Relaxed point defects in TbCuW2O8 (P-1)

Each is one defect in a periodic cell, named by the atoms that it adds and removes. Nearby atoms may have rearranged, and its site needn't be the most stable one. Unless it was free, the lattice is the bulk crystal's, which may come from another functional.

One interstitial Co atom (CoCu8O64Tb8W16, atomic moments summing to 3 μB), loosely relaxed in r2SCAN:
97
Lattice="7.0945 -7.2313 -0.0018 -0.5415 -1.0973 -11.703 10.1492 3.1111 -5.8593" pbc="T T T"
Cu 11.359 -0.435 -17.185
O 8.025 1.505 -16.388
O 12.045 -2.018 -16.141
W 13.287 -5.332 -15.837
O 13.985 -3.915 -14.962
Tb 16.476 -4.625 -14.912
O 10.038 0.344 -14.649
O 6.014 0.611 -14.649
Tb 6.646 -1.699 -14.37
Tb 13.622 -1.722 -14.35
O 9.172 -2.362 -14.321
W 9.849 -0.935 -13.448
O 4.595 -1.608 -13.271
O 11.127 -4.242 -13.152
O 11.62 -1.553 -13.248
O 8.469 -5.178 -12.96
O 15.406 -5.166 -13.025
O 8.024 -0.549 -12.904
O 6.569 -2.892 -12.334
O 13.526 -3.004 -12.206
Cu 11.767 -5.825 -12.07
O 10.156 -7.006 -11.772
W 4.823 -3.139 -11.829
W 11.763 -3.127 -11.829
O 10.076 0.246 -11.803
O 2.838 -2.383 -11.606
O 9.814 -2.321 -11.648
W 8.107 1.027 -11.581
W 8.194 -6.261 -11.536
Cu 8.197 -3.444 -11.512
Cu 15.166 -3.523 -11.322
O 6.358 -6.412 -11.207
O 6.34 0.906 -11.219
O 4.902 -1.57 -10.547
O 11.855 -1.536 -10.529
O 11.526 -4.168 -10.394
O 4.655 -4.2 -10.311
O 8.753 2.142 -10.263
O 8.757 -4.953 -10.22
O 8.245 -0.558 -10.184
Co 6.639 -4.652 -10.131
O 1.281 -0.464 -10.101
W 10.018 -1.166 -9.977
W 3.063 -1.215 -9.95
Tb 6.174 -0.373 -9.078
O 3.785 0.28 -9.123
O 10.699 0.257 -9.1
O 6.827 -2.806 -8.803
O 13.84 -2.7 -8.771
O 2.854 -2.513 -8.782
O 9.831 -2.449 -8.795
O 12.986 -5.418 -8.484
Tb 10.472 -4.827 -8.511
Tb 10.377 2.443 -8.477
O 5.992 -5.542 -8.386
W 13.654 -3.998 -7.596
W 6.684 -4.045 -7.523
O 8.442 -4.672 -7.359
O 15.425 -4.621 -7.394
O 7.823 -0.086 -7.311
O 7.935 -7.359 -7.248
O 5.147 -1.056 -7.189
O 12.126 -1.016 -7.191
O 4.843 -3.687 -7.006
O 11.819 -3.643 -7.037
O 10.241 1.146 -6.356
O 10.354 -6.117 -6.338
Cu 1.533 -1.697 -6.219
Cu 8.523 -1.645 -6.239
O 6.926 -2.836 -5.955
W 8.474 1.025 -5.99
W 8.597 -6.242 -5.945
O 13.886 -2.835 -5.95
O 6.506 1.813 -5.774
O 6.62 -5.433 -5.727
W 4.935 -2.068 -5.734
W 11.92 -2.045 -5.744
Cu 4.917 0.622 -5.491
O 10.162 -2.167 -5.352
O 3.176 -2.186 -5.341
O 8.686 -4.636 -4.657
O 8.276 -0.019 -4.552
O 1.283 -0.029 -4.493
O 5.593 -0.941 -4.434
O 5.103 -3.618 -4.297
O 12.061 -3.615 -4.318
W 6.862 -4.26 -4.086
Tb 3.039 -3.466 -3.2
Tb 10.029 -3.473 -3.189
O 7.565 -2.825 -3.241
O 10.656 -5.799 -2.88
O 6.67 -5.521 -2.876
O 2.656 -1.297 -2.57
W 3.373 0.136 -1.705
O 4.658 -3.184 -1.408
O 8.623 -6.718 -1.145
Cu 5.365 -4.785 -0.573

One interstitial Co atom (CoCu8O64Tb8W16, charge +2, atomic moments summing to 3 μB), loosely relaxed in r2SCAN:
97
Lattice="7.0945 -7.2313 -0.0018 -0.5415 -1.0973 -11.703 10.1492 3.1111 -5.8593" pbc="T T T"
Cu 11.327 -0.487 -17.178
O 8.033 1.508 -16.397
O 12.047 -2.001 -16.195
W 13.308 -5.358 -15.833
O 13.967 -3.919 -14.969
O 10.022 0.331 -14.633
O 6.023 0.599 -14.642
O 9.173 -2.382 -14.309
Tb 6.667 -1.765 -14.346
Tb 13.679 -1.719 -14.339
W 9.832 -0.944 -13.444
O 4.622 -1.602 -13.259
O 11.607 -1.601 -13.231
O 11.093 -4.302 -13.082
O 8.424 -5.176 -13.02
O 15.387 -5.163 -13.048
O 8.013 -0.578 -12.879
O 6.544 -3.059 -12.208
O 13.508 -3.017 -12.198
Cu 11.814 -5.816 -12.098
O 10.199 -7.012 -11.798
W 4.786 -3.182 -11.819
W 11.748 -3.132 -11.845
O 10.069 0.243 -11.796
W 8.203 -6.23 -11.599
O 2.79 -2.4 -11.619
O 9.808 -2.34 -11.582
W 8.09 1.047 -11.608
Cu 8.196 -3.528 -11.303
Cu 15.135 -3.494 -11.292
O 6.445 -6.351 -11.21
O 6.327 0.908 -11.207
O 4.859 -1.603 -10.564
O 11.898 -1.469 -10.513
O 4.565 -4.235 -10.398
O 8.875 -5.132 -10.267
O 8.734 2.153 -10.289
O 11.554 -4.021 -10.229
O 1.273 -0.577 -10.156
O 8.227 -0.526 -10.17
W 3.005 -1.264 -9.994
W 9.983 -1.07 -10.021
Tb 6.322 -7.647 -9.072
Tb 6.189 -0.465 -9.094
O 3.766 0.141 -9.121
O 10.702 0.314 -9.134
O 6.857 -2.775 -8.799
O 13.833 -2.818 -8.804
Co 11.841 -2.602 -8.787
O 2.841 -2.538 -8.799
O 9.849 -2.387 -8.77
Tb 10.383 -5.043 -8.481
O 5.954 -5.471 -8.447
O 12.979 -5.518 -8.441
W 13.698 -4.134 -7.553
W 6.67 -4.042 -7.593
O 8.424 -4.69 -7.399
O 15.454 -4.678 -7.404
O 7.918 -7.366 -7.293
O 12.127 -1.183 -7.345
O 7.853 -0.126 -7.283
O 5.174 -1.022 -7.187
O 11.784 -3.736 -7.062
O 4.843 -3.66 -7.025
O 10.326 -6.159 -6.354
O 10.261 1.118 -6.365
Cu 8.547 -1.71 -6.283
Cu 1.546 -1.704 -6.245
W 8.556 -6.261 -5.963
O 6.924 -2.863 -5.965
O 13.873 -2.865 -5.992
W 8.498 0.98 -5.965
O 6.607 -5.451 -5.75
W 4.975 -2.055 -5.752
O 6.517 1.784 -5.776
W 11.933 -2.073 -5.729
Cu 4.891 0.62 -5.47
O 3.205 -2.156 -5.362
O 10.173 -2.188 -5.377
O 8.688 -4.655 -4.691
O 1.263 -0.062 -4.526
O 8.294 -0.041 -4.526
O 5.613 -0.948 -4.423
O 5.107 -3.625 -4.316
O 12.074 -3.604 -4.344
W 6.861 -4.272 -4.122
O 7.578 -2.843 -3.268
Tb 10.002 -3.485 -3.235
Tb 3.148 -3.272 -3.235
O 10.69 -5.776 -2.916
O 6.675 -5.54 -2.917
O 2.67 -1.225 -2.592
Tb 0.248 -0.619 -2.619
W 3.431 0.181 -1.719
O 4.656 -3.182 -1.448
O 8.672 -6.711 -1.151
Cu 5.335 -4.785 -0.412
